Relaxed point defects in Zn7TeSe7Be (P3m1)

Each is one defect in a periodic cell, named by the atoms that it adds and removes. Nearby atoms may have rearranged, and its site needn't be the most stable one. Unless it was free, the lattice is the bulk crystal's, which may come from another functional.

Te in place of one Zn atom (Be7Se49Te8Zn48, charge +1, atomic moments summing to 0.6 μB), loosely relaxed in r2SCAN:
112
Lattice="-7.9983 -6.9267 0 -9.9979 3.4634 0 -1.9996 3.4634 -26.3254" pbc="T T T"
Te -10.189 -1.03 -23.917
Te -15.835 2.381 -23.888
Te -13.989 -1.142 -23.694
Te -8.019 2.315 -23.686
Te -12.027 2.413 -23.712
Te -3.969 2.351 -23.688
Te -9.964 5.835 -23.746
Zn -10.057 1.222 -22.596
Zn -5.978 1.207 -22.601
Zn -8.01 4.648 -22.582
Zn -11.933 4.719 -22.561
Zn -12.014 -2.306 -22.54
Zn -13.95 1.145 -22.542
Te -8.032 -1.705 -22.321
Se -10.004 1.105 -20.168
Se -5.982 1.104 -20.169
Se -7.987 4.569 -20.153
Se -11.983 -2.321 -20.133
Se -14.019 1.127 -20.136
Se -11.991 4.588 -20.141
Se -7.99 -2.416 -19.632
Zn -14.007 -1.192 -19.282
Zn -12.004 2.266 -19.312
Zn -7.987 2.254 -19.314
Zn -3.996 2.278 -19.293
Zn -17.984 -1.34 -19.176
Zn -10.044 -1.157 -19.175
Zn -5.949 -1.151 -19.174
Se -12 2.284 -16.867
Se -7.993 2.277 -16.867
Se -3.996 2.299 -16.854
Se -18.001 -1.23 -16.756
Se -14.006 -1.181 -16.845
Se -10.023 -1.153 -16.76
Se -5.955 -1.151 -16.759
Zn -15.98 -2.355 -15.972
Zn -12.018 -2.327 -15.974
Zn -7.984 -2.329 -16.022
Zn -13.965 1.121 -15.973
Zn -10.001 1.173 -15.979
Zn -5.985 1.172 -15.974
Zn -12.028 4.579 -15.974
Se -7.994 -2.317 -13.573
Se -10.002 1.155 -13.551
Se -15.993 -2.319 -13.546
Se -12.002 -2.317 -13.547
Se -13.99 1.14 -13.547
Se -2.015 1.143 -13.545
Se -6.005 1.157 -13.546
Zn -18.002 -1.164 -12.738
Zn -14.002 -1.17 -12.72
Zn -9.991 -1.168 -12.741
Zn -6 -1.166 -12.738
Zn -12.003 2.295 -12.719
Zn -8.011 2.3 -12.723
Zn -4.008 2.302 -12.717
Se -7.995 -4.624 -10.283
Se -13.997 -1.16 -10.274
Se -9.997 -1.158 -10.287
Se -5.997 -1.16 -10.285
Se -11.995 2.303 -10.273
Se -7.999 2.305 -10.277
Se -4 2.304 -10.27
Be -15.993 -2.305 -9.629
Be -11.994 -2.303 -9.635
Be -7.995 -2.304 -9.641
Be -13.994 1.159 -9.636
Be -9.993 1.157 -9.635
Be -5.998 1.158 -9.637
Be -1.995 1.16 -9.637
Se -15.998 -2.313 -7.391
Se -12 -2.306 -7.4
Se -7.996 -2.314 -7.404
Se -10 1.149 -7.401
Se -14.004 1.156 -7.402
Se -5.999 1.159 -7.404
Se -1.998 1.154 -7.402
Zn -11.998 -4.62 -6.595
Zn -8.002 -4.625 -6.577
Zn -14.001 -1.155 -6.583
Zn -9.997 -1.164 -6.592
Zn -6.002 -1.15 -6.592
Zn -12.004 2.3 -6.598
Zn -8.006 2.294 -6.582
Se -12.003 -4.625 -4.141
Se -8.002 -4.614 -4.12
Se -13.985 -1.15 -4.124
Se -9.997 -1.149 -4.139
Se -5.992 -1.15 -4.139
Se -11.993 2.304 -4.144
Se -7.998 2.304 -4.13
Zn -15.988 -2.306 -3.355
Zn -10.008 -5.779 -3.347
Zn -11.983 -2.319 -3.345
Zn -7.992 -2.285 -3.348
Zn -3.992 -2.292 -3.337
Zn -9.999 1.163 -3.332
Zn -5.999 1.156 -3.327
Se -10.029 -5.792 -0.883
Se -16.005 -2.348 -0.892
Se -11.977 -2.33 -0.879
Se -7.996 -2.274 -0.882
Se -3.997 -2.281 -0.867
Se -5.99 1.135 -0.858
Se -10.012 1.15 -0.862
Zn -8.006 -4.618 -0.259
Zn -14.009 -1.164 -0.243
Zn -7.998 2.253 -0.056
Zn -12.013 -4.63 -0.031
Zn -10.007 -1.157 -0.04
Zn -6.001 -1.168 -0.009
Zn -1.993 -1.157 -0.012

Zn in place of one Se atom (Be7Se48Te7Zn50, charge +2), relaxed in r2SCAN:
112
Lattice="-7.9983 -6.9267 0 -9.9979 3.4634 0 -1.9996 3.4634 -26.3254" pbc="T T T"
Zn -9.977 -1.34 -26.266
Zn -14.016 -1.171 -26.301
Zn -15.949 2.316 -26.313
Zn -4.012 2.335 -26.311
Zn -12.132 2.392 -26.262
Zn -7.901 2.362 -26.284
Zn -9.998 5.774 -26.311
Zn -10.001 1.142 -25.446
Te -14.016 -1.184 -23.682
Te -15.961 2.31 -23.688
Te -3.992 2.307 -23.679
Te -10.011 5.807 -23.693
Te -9.995 -1.186 -23.635
Te -12.014 2.324 -23.634
Te -7.966 2.33 -23.641
Zn -12.052 -2.334 -22.52
Zn -7.924 -2.296 -22.523
Zn -14.026 1.094 -22.521
Zn -5.946 1.121 -22.522
Zn -9.981 1.164 -22.481
Zn -11.973 4.684 -22.525
Zn -8.044 4.683 -22.522
Se -12.002 -2.313 -20.124
Se -8 -2.302 -20.126
Se -14.001 1.152 -20.126
Se -10.001 1.152 -20.108
Se -6.003 1.155 -20.128
Se -11.998 4.614 -20.127
Se -8.006 4.617 -20.125
Zn -18.005 -1.154 -19.268
Zn -14.004 -1.161 -19.264
Zn -10.002 -1.171 -19.263
Zn -6.005 -1.157 -19.265
Zn -12.013 2.304 -19.265
Zn -7.996 2.309 -19.266
Zn -4.002 2.296 -19.268
Se -17.994 -1.152 -16.852
Se -13.999 -1.161 -16.846
Se -9.993 -1.157 -16.849
Se -5.995 -1.153 -16.848
Se -11.999 2.307 -16.849
Se -7.997 2.305 -16.849
Se -3.993 2.309 -16.849
Zn -16.001 -2.31 -16.017
Zn -11.994 -2.305 -16.016
Zn -7.989 -2.303 -16.017
Zn -13.996 1.152 -16.02
Zn -9.999 1.158 -16.022
Zn -5.987 1.161 -16.019
Zn -11.991 4.623 -16.019
Se -15.999 -2.311 -13.577
Se -12 -2.306 -13.577
Se -7.997 -2.31 -13.577
Se -14 1.156 -13.58
Se -10.004 1.151 -13.583
Se -5.999 1.158 -13.579
Se -2.001 1.156 -13.58
Zn -9.998 -1.163 -12.75
Zn -12.003 2.304 -12.75
Zn -8.008 2.298 -12.751
Zn -17.999 -1.161 -12.743
Zn -14.004 -1.157 -12.745
Zn -6.002 -1.155 -12.744
Zn -4 2.308 -12.747
Se -7.997 -4.619 -10.279
Se -13.995 -1.158 -10.287
Se -9.995 -1.157 -10.285
Se -5.999 -1.16 -10.28
Se -11.995 2.306 -10.291
Se -7.999 2.307 -10.292
Se -4 2.305 -10.287
Be -15.991 -2.305 -9.659
Be -11.994 -2.305 -9.662
Be -7.997 -2.302 -9.651
Be -13.989 1.158 -9.66
Be -9.994 1.164 -9.657
Be -5.999 1.163 -9.658
Be -2 1.158 -9.659
Se -15.994 -2.314 -7.406
Se -12.01 -2.314 -7.411
Se -8.006 -2.306 -7.374
Se -13.992 1.15 -7.408
Se -2.009 1.148 -7.405
Se -10.004 1.166 -7.404
Se -6.004 1.166 -7.406
Zn -11.999 -4.62 -6.612
Zn -8.002 -4.65 -6.628
Zn -14.004 -1.16 -6.611
Zn -10.038 -1.141 -6.632
Zn -5.978 -1.142 -6.636
Zn -12.007 2.303 -6.594
Zn -8.009 2.304 -6.599
Se -7.999 -4.665 -4.117
Se -12.008 -4.627 -4.13
Se -13.983 -1.156 -4.128
Se -10.028 -1.123 -4.125
Se -5.955 -1.136 -4.13
Se -11.998 2.306 -4.113
Se -8.005 2.313 -4.117
Zn -7.991 -2.303 -3.912
Zn -10.03 -5.775 -3.317
Zn -15.958 -2.303 -3.313
Zn -11.997 -2.331 -3.334
Zn -3.975 -2.327 -3.309
Zn -9.994 1.19 -3.294
Zn -6.015 1.176 -3.32
Se -11.965 -2.337 -0.853
Se -10.004 -5.742 -0.845
Se -15.955 -2.287 -0.84
Se -4.018 -2.303 -0.838
Se -6.018 1.134 -0.845
Se -10.002 1.159 -0.826

Zn in place of one Se atom (Be7Se48Te7Zn50, charge -2), relaxed in r2SCAN:
112
Lattice="-7.9983 -6.9267 0 -9.9979 3.4634 0 -1.9996 3.4634 -26.3254" pbc="T T T"
Zn -9.663 -1.097 -26.181
Zn -8.702 2.293 -26.1
Te -13.975 -1.165 -23.711
Te -15.965 2.273 -23.722
Te -11.963 2.281 -23.703
Te -3.979 2.274 -23.713
Te -9.987 5.748 -23.711
Te -9.959 -1.213 -23.535
Te -7.97 2.281 -23.543
Zn -12.014 -2.357 -22.601
Zn -7.932 -2.352 -22.577
Zn -5.929 1.097 -22.604
Zn -13.961 1.151 -22.621
Zn -11.975 4.57 -22.621
Zn -7.979 4.639 -22.603
Zn -10.007 1.145 -22.538
Se -12.009 -2.327 -20.13
Se -7.978 -2.329 -20.113
Se -13.992 1.144 -20.147
Se -10.003 1.141 -20.081
Se -5.989 1.135 -20.135
Se -12.001 4.613 -20.146
Se -7.996 4.623 -20.131
Zn -18.006 -1.177 -19.323
Zn -13.996 -1.161 -19.326
Zn -9.998 -1.188 -19.331
Zn -5.987 -1.174 -19.325
Zn -12.012 2.302 -19.329
Zn -7.991 2.305 -19.339
Zn -4.002 2.291 -19.326
Se -17.996 -1.164 -16.854
Se -13.999 -1.161 -16.856
Se -9.997 -1.166 -16.854
Se -5.993 -1.162 -16.856
Se -12.001 2.304 -16.856
Se -7.991 2.303 -16.861
Se -3.995 2.299 -16.855
Zn -15.997 -2.314 -16.035
Zn -11.999 -2.312 -16.038
Zn -7.991 -2.309 -16.037
Zn -13.994 1.149 -16.034
Zn -9.994 1.155 -16.044
Zn -5.991 1.151 -16.037
Zn -11.993 4.616 -16.032
Se -16.005 -2.318 -13.584
Se -12.01 -2.314 -13.586
Se -8.005 -2.311 -13.582
Se -14.004 1.149 -13.582
Se -10.009 1.146 -13.589
Se -6.01 1.152 -13.584
Se -2.007 1.152 -13.581
Zn -18.002 -1.164 -12.738
Zn -14.011 -1.166 -12.739
Zn -10.011 -1.167 -12.742
Zn -6.005 -1.16 -12.736
Zn -12.007 2.299 -12.742
Zn -8.017 2.295 -12.741
Zn -4.01 2.301 -12.742
Se -8.01 -4.632 -10.293
Se -14.01 -1.161 -10.3
Se -10.017 -1.155 -10.296
Se -6.008 -1.161 -10.289
Se -12.014 2.303 -10.301
Se -8.009 2.304 -10.299
Se -4.016 2.3 -10.3
Be -15.993 -2.313 -9.623
Be -12.025 -2.316 -9.628
Be -8.013 -2.308 -9.613
Be -14.004 1.152 -9.617
Be -10.013 1.183 -9.627
Be -6.007 1.163 -9.617
Be -2.024 1.151 -9.623
Se -15.987 -2.317 -7.418
Se -12.041 -2.327 -7.424
Se -8.019 -2.322 -7.413
Se -14.009 1.139 -7.408
Se -2.041 1.141 -7.417
Se -10.019 1.199 -7.423
Se -6.01 1.167 -7.408
Zn -8.016 -4.682 -6.567
Zn -10.047 -1.135 -6.64
Zn -6.007 -1.149 -6.56
Zn -12.008 -4.621 -6.499
Zn -14.009 -1.159 -6.499
Zn -12.038 2.305 -6.5
Zn -8.01 2.305 -6.515
Se -10.112 -1.04 -4.268
Se -7.996 -4.63 -4.191
Se -6.06 -1.13 -4.169
Se -11.995 -4.59 -4.076
Se -13.994 -1.137 -4.079
Se -12.081 2.343 -4.078
Se -7.998 2.314 -4.099
Zn -16.015 -2.275 -3.264
Zn -8.178 -2.193 -3.312
Zn -10.043 1.204 -3.277
Zn -9.954 -5.722 -3.207
Zn -11.951 -2.265 -3.212
Zn -4.11 -2.276 -3.206
Zn -5.993 1.139 -3.226
Zn -8.087 -2.683 -1.093
Se -9.873 -5.75 -0.77
Se -15.772 -2.383 -0.834
Se -4.301 -2.281 -0.772
Se -11.653 -2.191 -0.798
Se -5.909 1.107 -0.791
Se -10.098 1.336 -0.847
Zn -11.908 -4.542 -0.113
Zn -13.777 -1.13 -0.114
Zn -2.255 -1.122 -0.078
Zn -9.234 -0.804 -0.058
Zn -7.934 2.272 -0.089

Zn in place of one Se atom (Be7Se48Te7Zn50, charge -4), loosely relaxed in r2SCAN:
112
Lattice="-7.9983 -6.9267 0 -9.9979 3.4634 0 -1.9996 3.4634 -26.3254" pbc="T T T"
Zn -9.936 0.974 -25.903
Te -10.017 -1.06 -23.752
Te -14.015 -1.077 -23.685
Te -16.038 2.382 -23.693
Te -8.018 2.397 -23.677
Te -4.009 2.389 -23.66
Te -10.015 5.829 -23.678
Te -12.04 2.411 -23.627
Zn -11.969 -2.185 -22.633
Zn -8.072 -2.218 -22.647
Zn -10.019 1.233 -22.605
Zn -14.02 1.251 -22.614
Zn -6.046 1.255 -22.618
Zn -12.017 4.69 -22.556
Zn -8.007 4.671 -22.597
Se -12.017 -2.252 -20.135
Se -8.001 -2.249 -20.142
Se -14.017 1.207 -20.12
Se -10.004 1.208 -20.115
Se -5.996 1.199 -20.127
Se -12 4.699 -20.077
Se -8.005 4.689 -20.105
Zn -10.01 -1.115 -19.368
Zn -12.007 2.361 -19.365
Zn -8 2.358 -19.366
Zn -17.99 -1.079 -19.309
Zn -14.001 -1.1 -19.314
Zn -6.016 -1.112 -19.316
Zn -4.02 2.371 -19.317
Se -9.989 -1.131 -16.863
Se -11.998 2.333 -16.859
Se -8 2.335 -16.859
Se -17.993 -1.119 -16.827
Se -13.991 -1.129 -16.83
Se -5.996 -1.12 -16.835
Se -3.996 2.34 -16.835
Zn -15.995 -2.286 -16.028
Zn -11.979 -2.272 -16.025
Zn -7.992 -2.268 -16.02
Zn -13.993 1.187 -16.024
Zn -9.999 1.179 -16.037
Zn -5.997 1.197 -16.025
Zn -11.992 4.639 -16.027
Se -15.999 -2.311 -13.57
Se -11.986 -2.307 -13.568
Se -7.994 -2.305 -13.562
Se -10.001 1.148 -13.578
Se -13.998 1.151 -13.567
Se -5.999 1.16 -13.567
Se -1.994 1.151 -13.569
Zn -17.996 -1.16 -12.715
Zn -13.998 -1.169 -12.723
Zn -9.991 -1.162 -12.705
Zn -5.993 -1.156 -12.712
Zn -12.002 2.296 -12.721
Zn -8.01 2.3 -12.722
Zn -3.994 2.304 -12.723
Se -7.981 -4.646 -10.275
Se -13.982 -1.188 -10.285
Se -9.979 -1.184 -10.269
Se -5.982 -1.181 -10.274
Se -11.979 2.273 -10.282
Se -7.984 2.274 -10.283
Se -3.985 2.284 -10.283
Be -15.971 -2.344 -9.6
Be -11.984 -2.333 -9.588
Be -7.975 -2.328 -9.557
Be -13.974 1.124 -9.597
Be -9.974 1.133 -9.59
Be -5.977 1.136 -9.589
Be -1.986 1.132 -9.601
Se -15.969 -2.362 -7.415
Se -11.98 -2.34 -7.4
Se -7.977 -2.349 -7.374
Se -13.977 1.101 -7.411
Se -9.972 1.114 -7.403
Se -5.98 1.111 -7.4
Se -2.003 1.114 -7.415
Zn -11.983 2.257 -6.55
Zn -7.981 -4.702 -6.485
Zn -11.993 -4.646 -6.518
Zn -13.986 -1.209 -6.512
Zn -7.978 2.259 -6.508
Zn -9.987 -1.195 -6.409
Zn -5.962 -1.197 -6.43
Se -11.977 -4.629 -4.122
Se -7.975 -4.618 -4.114
Se -14.001 -1.21 -4.116
Se -6.048 -1.249 -4.056
Se -11.96 2.238 -4.149
Se -7.963 2.219 -4.109
Se -9.86 -1.272 -4.018
Zn -9.947 -5.818 -3.352
Zn -16.035 -2.38 -3.287
Zn -11.942 -2.279 -3.273
Zn -4.002 -2.313 -3.304
Zn -9.977 1.041 -3.265
Zn -5.934 1.053 -3.268
Zn -8.066 -2.161 -1.985
Se -10.137 -5.898 -0.909
Zn -8.158 -4.436 -0.925
Se -3.907 -2.363 -0.867
Se -16.091 -2.423 -0.85
Se -12.128 -2.264 -0.839
Se -9.997 1.126 -0.821
Se -5.924 1.157 -0.823
Zn -6.139 -1.314 -0.543
Zn -9.882 -1.352 -0.298
Zn -11.978 -4.549 -0.061
Zn -14.173 -1.183 -0.066
Zn -7.973 2.206 -0.056
Zn -1.966 -1.214 0.002

Zn in place of one Se atom (Be7Se48Te7Zn50, charge +1, atomic moments summing to 0.5 μB), loosely relaxed in r2SCAN:
112
Lattice="-7.9983 -6.9267 0 -9.9979 3.4634 0 -1.9996 3.4634 -26.3254" pbc="T T T"
Zn -9.882 -1.287 -26.309
Zn -15.941 2.308 -26.27
Zn -4.066 2.381 -26.279
Zn -12.013 2.529 -26.26
Zn -9.993 5.752 -26.254
Zn -13.957 -1.087 -26.247
Zn -7.82 2.493 -26.194
Te -10 -1.201 -23.655
Te -15.998 2.282 -23.653
Te -4.011 2.279 -23.655
Te -14.001 -1.192 -23.634
Te -12.009 2.288 -23.65
Te -8.022 2.277 -23.641
Te -10.009 5.747 -23.649
Zn -11.996 -2.343 -22.531
Zn -7.996 -2.327 -22.533
Zn -14.01 1.123 -22.537
Zn -10.033 1.103 -22.547
Zn -5.993 1.118 -22.54
Zn -11.995 4.596 -22.534
Zn -8.024 4.607 -22.54
Se -12.011 -2.34 -20.117
Se -8.008 -2.343 -20.119
Se -14.011 1.117 -20.122
Se -10.014 1.117 -20.135
Se -6.009 1.123 -20.125
Se -12.01 4.587 -20.12
Se -8.016 4.579 -20.126
Zn -18.011 -1.195 -19.291
Zn -14.02 -1.198 -19.291
Zn -10.008 -1.192 -19.29
Zn -6.012 -1.19 -19.293
Zn -12.014 2.269 -19.305
Zn -8.017 2.266 -19.303
Zn -4.01 2.271 -19.287
Se -18 -1.182 -16.853
Se -14.006 -1.181 -16.852
Se -10.006 -1.188 -16.85
Se -6 -1.181 -16.852
Se -12.001 2.282 -16.864
Se -8.013 2.281 -16.862
Se -4.009 2.274 -16.848
Zn -16.001 -2.333 -16.028
Zn -12.009 -2.337 -16.029
Zn -7.997 -2.33 -16.027
Zn -13.992 1.133 -16.027
Zn -10.007 1.127 -16.031
Zn -6.012 1.134 -16.026
Zn -11.996 4.595 -16.03
Se -16.005 -2.32 -13.577
Se -12.006 -2.317 -13.578
Se -8.005 -2.318 -13.576
Se -14.004 1.143 -13.574
Se -10.01 1.139 -13.58
Se -6.008 1.146 -13.574
Se -2.006 1.146 -13.578
Zn -8.018 2.292 -12.751
Zn -18.003 -1.167 -12.744
Zn -14.009 -1.171 -12.742
Zn -10.006 -1.172 -12.746
Zn -6.006 -1.166 -12.744
Zn -12.006 2.295 -12.747
Zn -4.006 2.299 -12.746
Se -7.997 -4.612 -10.275
Se -6.001 -1.15 -10.275
Se -13.998 -1.149 -10.28
Se -9.998 -1.15 -10.278
Se -11.998 2.314 -10.284
Se -8.002 2.314 -10.287
Se -4 2.313 -10.281
Be -15.992 -2.293 -9.637
Be -11.996 -2.294 -9.638
Be -7.999 -2.292 -9.633
Be -13.992 1.17 -9.638
Be -9.996 1.174 -9.637
Be -5.999 1.175 -9.639
Be -1.999 1.171 -9.637
Se -15.995 -2.291 -7.389
Se -11.999 -2.296 -7.391
Se -8.006 -2.299 -7.366
Se -13.997 1.167 -7.391
Se -9.999 1.186 -7.389
Se -5.998 1.179 -7.393
Se -2.007 1.167 -7.389
Zn -11.997 -4.604 -6.565
Zn -8.003 -4.636 -6.568
Zn -13.998 -1.144 -6.575
Zn -10.022 -1.12 -6.586
Zn -5.989 -1.128 -6.599
Zn -12.008 2.32 -6.563
Zn -7.999 2.326 -6.572
Se -11.999 -4.588 -4.108
Se -7.986 -4.641 -4.078
Se -13.97 -1.127 -4.113
Se -10.022 -1.095 -4.097
Se -5.962 -1.106 -4.106
Se -12.005 2.341 -4.105
Se -7.99 2.34 -4.115
Zn -7.991 -2.281 -3.793
Zn -10.031 -5.745 -3.257
Zn -15.933 -2.285 -3.267
Zn -11.997 -2.3 -3.26
Zn -3.977 -2.297 -3.274
Zn -9.991 1.237 -3.277
Zn -6.002 1.214 -3.277
Se -9.993 -5.719 -0.813
Se -15.88 -2.364 -0.829
Se -11.9 -2.259 -0.808
Se -4.048 -2.301 -0.818
Se -5.963 1.217 -0.82
Se -10.045 1.293 -0.832
Zn -8.004 -2.336 -0.272

Zn in place of one Se atom (Be7Se48Te7Zn50, charge -1, atomic moments summing to 0.5 μB), relaxed in r2SCAN:
112
Lattice="-7.9983 -6.9267 0 -9.9979 3.4634 0 -1.9996 3.4634 -26.3254" pbc="T T T"
Zn -11.32 2.666 -26.172
Zn -8.705 2.602 -26.134
Te -13.98 -1.168 -23.702
Te -9.979 -1.167 -23.684
Te -15.98 2.291 -23.71
Te -3.981 2.299 -23.709
Te -9.985 5.76 -23.704
Te -11.982 2.297 -23.616
Te -7.979 2.297 -23.605
Zn -11.978 -2.315 -22.605
Zn -7.988 -2.319 -22.605
Zn -14.011 1.129 -22.596
Zn -5.938 1.127 -22.598
Zn -11.976 4.617 -22.592
Zn -7.983 4.629 -22.592
Zn -9.983 1.142 -22.545
Se -11.998 -2.322 -20.153
Se -7.989 -2.32 -20.152
Se -13.996 1.146 -20.147
Se -9.99 1.135 -20.106
Se -5.993 1.14 -20.148
Se -11.993 4.616 -20.141
Se -7.992 4.62 -20.142
Zn -17.994 -1.162 -19.324
Zn -13.989 -1.165 -19.324
Zn -9.996 -1.185 -19.323
Zn -6.001 -1.171 -19.322
Zn -11.998 2.295 -19.329
Zn -7.991 2.304 -19.326
Zn -4.002 2.294 -19.326
Se -17.993 -1.163 -16.864
Se -13.994 -1.167 -16.863
Se -9.993 -1.169 -16.863
Se -5.995 -1.165 -16.863
Se -11.999 2.3 -16.864
Se -7.993 2.299 -16.864
Se -3.995 2.297 -16.865
Zn -15.995 -2.316 -16.035
Zn -11.994 -2.317 -16.036
Zn -7.989 -2.313 -16.032
Zn -13.994 1.145 -16.035
Zn -5.991 1.148 -16.036
Zn -9.995 1.15 -16.041
Zn -11.992 4.614 -16.032
Se -16.002 -2.318 -13.583
Se -12.007 -2.314 -13.585
Se -8.002 -2.314 -13.58
Se -14.002 1.146 -13.582
Se -10.009 1.143 -13.588
Se -2.006 1.15 -13.581
Se -6.007 1.15 -13.583
Zn -18.002 -1.166 -12.74
Zn -14.008 -1.166 -12.737
Zn -10.008 -1.169 -12.744
Zn -6.003 -1.162 -12.74
Zn -12.006 2.297 -12.742
Zn -8.017 2.293 -12.745
Zn -4.007 2.302 -12.741
Se -8.007 -4.633 -10.286
Se -14.003 -1.163 -10.289
Se -10.009 -1.16 -10.29
Se -6.005 -1.163 -10.287
Se -12.009 2.297 -10.292
Se -8.008 2.298 -10.294
Se -4.011 2.301 -10.289
Be -15.99 -2.314 -9.629
Be -12.008 -2.309 -9.624
Be -8.007 -2.308 -9.621
Be -2.019 1.147 -9.627
Be -14.002 1.151 -9.622
Be -10.01 1.164 -9.624
Be -6.005 1.16 -9.623
Se -15.975 -2.317 -7.41
Se -12.017 -2.321 -7.403
Se -8.01 -2.318 -7.404
Se -14.005 1.14 -7.4
Se -2.033 1.139 -7.406
Se -10.023 1.164 -7.402
Se -6.004 1.159 -7.401
Zn -8.004 -4.664 -6.608
Zn -10.024 -1.156 -6.574
Zn -6.003 -1.155 -6.565
Zn -8.017 2.298 -6.559
Zn -12.009 -4.62 -6.514
Zn -13.995 -1.158 -6.507
Zn -12.028 2.299 -6.515
Se -7.982 -4.706 -4.201
Se -9.998 -1.135 -4.165
Se -11.991 -4.61 -4.079
Se -13.965 -1.163 -4.072
Se -6.006 -1.152 -4.149
Se -12.033 2.284 -4.082
Se -7.998 2.294 -4.124
Zn -8.013 -2.373 -3.375
Zn -9.977 -5.78 -3.268
Zn -15.976 -2.317 -3.276
Zn -6.001 1.141 -3.269
Zn -9.998 1.155 -3.269
Zn -11.935 -2.292 -3.201
Zn -4.05 -2.308 -3.198
Zn -8.044 -2.563 -1.015
Se -9.997 -5.809 -0.824
Se -15.827 -2.307 -0.842
Se -4.329 -2.253 -0.775
Se -11.673 -2.166 -0.774
Se -10.1 1.302 -0.828
Se -5.955 1.257 -0.824
Zn -13.806 -1.089 -0.06
Zn -7.907 -4.719 -0.048
Zn -11.924 -4.485 -0.047
Zn -2.258 -1.177 -0.045
Zn -8.012 2.359 -0.049

Zn in place of one Te atom (Be7Se49Te6Zn50, charge +2), loosely relaxed in r2SCAN:
112
Lattice="-7.9983 -6.9267 0 -9.9979 3.4634 0 -1.9996 3.4634 -26.3254" pbc="T T T"
Te -13.922 -1.197 -23.693
Te -12.087 2.196 -23.702
Te -8.02 2.224 -23.707
Te -16.095 2.375 -23.7
Te -3.902 2.377 -23.693
Te -9.967 5.806 -23.679
Zn -9.951 -1.093 -23.472
Zn -11.943 4.543 -22.576
Zn -7.958 4.562 -22.556
Zn -7.926 -2.351 -22.458
Zn -11.987 -2.31 -22.477
Zn -14.15 1.105 -22.539
Zn -5.938 1.225 -22.534
Zn -10.048 1.361 -22.441
Se -11.994 4.588 -20.162
Se -7.993 4.601 -20.15
Se -11.988 -2.306 -20.107
Se -8.014 -2.318 -20.098
Se -14.027 1.145 -20.14
Se -10.003 1.143 -20.097
Se -5.989 1.159 -20.136
Zn -18.006 -1.203 -19.271
Zn -14.019 -1.156 -19.261
Zn -6 -1.151 -19.254
Zn -12.033 2.294 -19.259
Zn -7.981 2.309 -19.253
Zn -3.98 2.281 -19.265
Zn -10.004 -1.171 -19.228
Se -17.991 -1.162 -16.858
Se -13.995 -1.167 -16.847
Se -9.997 -1.158 -16.829
Se -5.997 -1.161 -16.841
Se -12 2.303 -16.847
Se -7.997 2.301 -16.842
Se -3.989 2.309 -16.85
Zn -15.997 -2.313 -16
Zn -11.999 -2.311 -15.984
Zn -7.991 -2.314 -15.996
Zn -13.992 1.144 -15.999
Zn -10 1.161 -15.992
Zn -5.985 1.156 -16.005
Zn -11.989 4.622 -16.004
Se -16 -2.31 -13.574
Se -11.997 -2.307 -13.561
Se -7.992 -2.311 -13.57
Se -14 1.15 -13.572
Se -10.001 1.155 -13.566
Se -5.996 1.157 -13.575
Se -1.998 1.155 -13.576
Zn -17.998 -1.16 -12.735
Zn -14.007 -1.163 -12.735
Zn -9.991 -1.162 -12.741
Zn -5.997 -1.155 -12.736
Zn -12.006 2.304 -12.74
Zn -8.003 2.304 -12.739
Zn -3.996 2.305 -12.736
Se -7.993 -4.621 -10.279
Se -13.994 -1.156 -10.282
Se -9.992 -1.157 -10.287
Se -5.994 -1.158 -10.281
Se -11.991 2.308 -10.287
Se -7.995 2.308 -10.285
Se -3.993 2.306 -10.282
Be -15.99 -2.303 -9.639
Be -11.989 -2.302 -9.645
Be -7.992 -2.303 -9.64
Be -13.989 1.163 -9.645
Be -9.989 1.159 -9.643
Be -5.993 1.161 -9.645
Be -1.991 1.161 -9.64
Se -16 -2.315 -7.39
Se -11.996 -2.307 -7.401
Se -7.994 -2.313 -7.39
Se -14.003 1.158 -7.4
Se -9.996 1.15 -7.398
Se -5.997 1.159 -7.401
Se -1.997 1.155 -7.391
Zn -11.999 -4.617 -6.602
Zn -7.999 -4.626 -6.585
Zn -14 -1.157 -6.609
Zn -9.999 -1.163 -6.596
Zn -6 -1.148 -6.594
Zn -12.002 2.297 -6.609
Zn -8.003 2.295 -6.59
Se -12.013 -4.614 -4.127
Se -7.998 -4.621 -4.084
Se -10 -1.152 -4.12
Se -13.991 -1.148 -4.131
Se -5.991 -1.149 -4.118
Se -11.992 2.303 -4.133
Se -7.999 2.302 -4.116
Zn -10.03 -5.781 -3.361
Zn -15.965 -2.316 -3.348
Zn -11.998 -2.307 -3.344
Zn -7.993 -2.277 -3.35
Zn -3.989 -2.302 -3.342
Zn -9.997 1.161 -3.329
Zn -6.001 1.158 -3.318
Se -10.048 -5.794 -0.851
Se -12.034 -2.309 -0.852
Se -3.987 -2.297 -0.853
Se -15.973 -2.339 -0.832
Se -8.008 -2.251 -0.83
Se -9.996 1.142 -0.835
Se -6.004 1.157 -0.826
Zn -8.014 -4.615 -0.674
Zn -5.968 -1.155 -0.05
Zn -12.025 -4.598 -0.028
Zn -10.06 -1.168 -0.038
Zn -1.984 -1.179 -0.033
Zn -14.005 -1.125 -0.046
Zn -8.013 2.267 -0.001
